Relaxed structures: P-3m1 Co2AlSi2(0001) on P63/m Si3N4(0001)

4 cells of Co2AlSi2(0001) on 1 of Si3N4(0001), with [2-1-10] along [11-20]; the film is strained by −2.2% and −2.2% in the plane and +1.4% along its normal. The learned potential PET-MAD placed the film on the substrate, for up to three pairs of terminations. DFT then relaxed up to 6 Å on each side of the interface, with the rest of the substrate held and the rest of the film rigid, and the same atoms of each slab alone.

The interface (12 Al, 24 Co, 52 N and 63 Si atoms), relaxed in r2SCAN+rVV10:
151
Lattice="7.5971 0 0 -3.7985 6.5793 0 0 0 44.8" pbc="T T F"
N -0.004 4.39 6.589
N 5.223 0.261 6.782
N 1.411 1.934 6.788
N 4.756 4.396 6.785
Si 0.042 2.711 7.055
Si -1.481 5.187 7.057
Si 1.431 5.266 7.052
Si 5.189 1.179 8.186
Si 2.226 1.498 8.188
N 3.799 2.194 8.245
Si 3.978 3.906 8.189
N -1.04 2.274 8.284
N 2.345 4.546 8.286
N -1.315 6.343 8.287
N 5.251 0.237 9.707
N 1.377 1.915 9.708
N -0.002 4.386 9.705
N 4.764 4.431 9.708
Si -0.185 2.654 9.759
Si 1.59 5.095 9.761
Si -1.41 5.412 9.761
Si 5.178 1.157 11.17
Si 2.211 1.518 11.17
N -1.023 2.185 11.184
N 3.799 2.193 11.174
Si 4.006 3.905 11.17
N 2.416 4.599 11.184
N -1.394 6.373 11.185
N 5.205 0.201 12.626
N 1.37 1.972 12.626
Si -0.215 2.672 12.626
N 0 4.386 12.626
N 4.821 4.407 12.626
Si 1.592 5.057 12.626
Si -1.377 5.43 12.626
Si 5.176 1.149 14.078
Si 2.206 1.522 14.078
N -1.022 2.172 14.078
N 3.799 2.193 14.078
Si 4.014 3.907 14.078
N 2.428 4.608 14.078
N -1.406 6.378 14.078
N 5.205 0.201 15.529
N 1.37 1.972 15.529
Si -0.215 2.672 15.529
N 0 4.386 15.529
N 4.821 4.407 15.529
Si 1.592 5.057 15.529
Si -1.377 5.43 15.529
Si 5.176 1.149 16.98
Si 2.206 1.522 16.98
N -1.022 2.172 16.98
N 3.799 2.193 16.98
Si 4.014 3.907 16.98
N 2.428 4.608 16.98
N -1.406 6.378 16.98
N 5.205 0.201 18.432
N 1.37 1.972 18.432
Si -0.215 2.672 18.432
N 0 4.386 18.432
N 4.821 4.407 18.432
Si 1.592 5.057 18.432
Si -1.377 5.43 18.432
Si 5.184 1.161 19.873
Si 2.212 1.509 19.873
N -1.011 2.18 19.893
N 3.799 2.193 19.864
Si 4 3.909 19.873
N 2.417 4.614 19.893
N -1.405 6.365 19.893
N 5.215 0.229 21.329
N 1.39 1.948 21.329
Si -0.18 2.673 21.345
N 0.001 4.386 21.342
N 4.792 4.401 21.329
Si 1.574 5.087 21.345
Si -1.393 5.399 21.345
Si 5.211 1.223 22.752
Si 2.253 1.455 22.752
N -0.973 2.206 22.811
N 3.799 2.193 22.754
Si 3.933 3.9 22.752
N 2.376 4.634 22.811
N -1.402 6.319 22.811
N 5.264 0.327 24.19
N 1.451 1.858 24.19
N 0.001 4.386 24.249
N 4.684 4.393 24.191
Si -0.115 2.539 24.313
Si 1.659 5.21 24.313
Si -1.542 5.41 24.313
Si 5.508 1.078 25.79
Si 1.98 1.271 25.79
Si 3.91 4.227 25.79
Si 0.002 4.387 26.058
Co -0.157 2.206 26.597
Co 1.97 5.34 26.598
Co -1.809 5.614 26.598
Co 3.8 2.191 26.796
Al 0.001 0.001 27.251
Al 1.873 3.25 27.48
Al -1.919 3.334 27.48
Al 0.05 6.573 27.479
Co 1.864 1.084 28.209
Co 5.727 1.069 28.208
Co 3.81 4.425 28.208
Co 0.002 4.385 28.274
Si -0.011 2.157 29.059
Si 3.801 2.192 29.073
Si -1.919 5.51 29.059
Si 1.939 5.488 29.059
Si 1.889 1.097 30.467
Si 5.702 1.089 30.466
Si -0.001 4.387 30.491
Si 3.803 4.396 30.466
Co 0 2.194 31.328
Co 3.799 2.194 31.328
Co -1.899 5.483 31.328
Co 1.899 5.483 31.328
Al 0 0 32.092
Al 3.799 0 32.092
Al -1.899 3.29 32.092
Al 1.899 3.29 32.092
Co 1.899 1.097 32.857
Co 5.698 1.097 32.857
Co 0 4.386 32.857
Co 3.799 4.386 32.857
Si 0 2.195 33.7
Si 3.798 2.195 33.7
Si -1.899 5.484 33.7
Si 1.899 5.484 33.7
Si 1.898 1.101 35.13
Si 5.697 1.101 35.13
Si -0.001 4.39 35.13
Si 3.797 4.39 35.13
Co -0.001 2.198 35.936
Co 3.797 2.198 35.936
Co -1.9 5.487 35.936
Co 1.898 5.487 35.936
Al -0.001 0.004 36.807
Al 3.797 0.004 36.807
Al -1.9 3.294 36.807
Al 1.898 3.294 36.807
Co 1.899 1.101 37.515
Co 5.698 1.101 37.515
Co 0 4.39 37.515
Co 3.799 4.39 37.515
Si -0.001 2.197 38.267
Si 3.798 2.197 38.267
Si -1.9 5.487 38.267
Si 1.899 5.487 38.267

The strained slab of P-3m1 Co2AlSi2(0001) alone (12 Al, 24 Co and 24 Si atoms), relaxed in r2SCAN+rVV10:
60
Lattice="7.5971 0 0 -3.7985 6.5793 0 0 0 25.6" pbc="T T F"
Si 1.903 1.096 6.603
Si 5.702 1.096 6.603
Si 0.004 4.386 6.603
Si 3.803 4.386 6.603
Co 0.004 2.193 7.357
Co 3.803 2.193 7.357
Co -1.895 5.482 7.357
Co 1.903 5.482 7.357
Al 0.005 -0.001 8.088
Al 3.803 -0.001 8.088
Al -1.894 3.289 8.088
Al 1.904 3.289 8.088
Co 1.904 1.096 8.934
Co 5.703 1.096 8.934
Co 0.005 4.385 8.934
Co 3.804 4.385 8.934
Si 0.005 2.192 9.76
Si 3.804 2.192 9.76
Si -1.894 5.482 9.76
Si 1.904 5.482 9.76
Si 1.903 1.096 11.178
Si 5.702 1.096 11.178
Si 0.004 4.385 11.178
Si 3.802 4.385 11.178
Co 0.004 2.192 12.035
Co 3.803 2.192 12.035
Co -1.895 5.482 12.035
Co 1.903 5.482 12.035
Al -1.895 3.288 12.799
Al 1.903 3.288 12.799
Al -3.794 6.578 12.799
Al 0.004 6.578 12.799
Co 1.903 1.095 13.564
Co 5.702 1.095 13.564
Co 0.004 4.385 13.564
Co 3.803 4.385 13.564
Si 0.004 2.193 14.407
Si 3.802 2.193 14.407
Si -1.896 5.483 14.407
Si 1.903 5.483 14.407
Si 1.902 1.099 15.837
Si 5.7 1.099 15.837
Si 0.003 4.389 15.837
Si 3.801 4.389 15.837
Co 0.003 2.196 16.643
Co 3.801 2.196 16.643
Co -1.897 5.486 16.643
Co 1.902 5.486 16.643
Al 0.003 0.003 17.514
Al 3.801 0.003 17.514
Al -1.896 3.293 17.514
Al 1.902 3.293 17.514
Co 1.903 1.099 18.222
Co 5.702 1.099 18.222
Co 0.004 4.388 18.222
Co 3.803 4.388 18.222
Si 0.003 2.196 18.974
Si 3.802 2.196 18.974
Si -1.896 5.485 18.974
Si 1.903 5.485 18.974
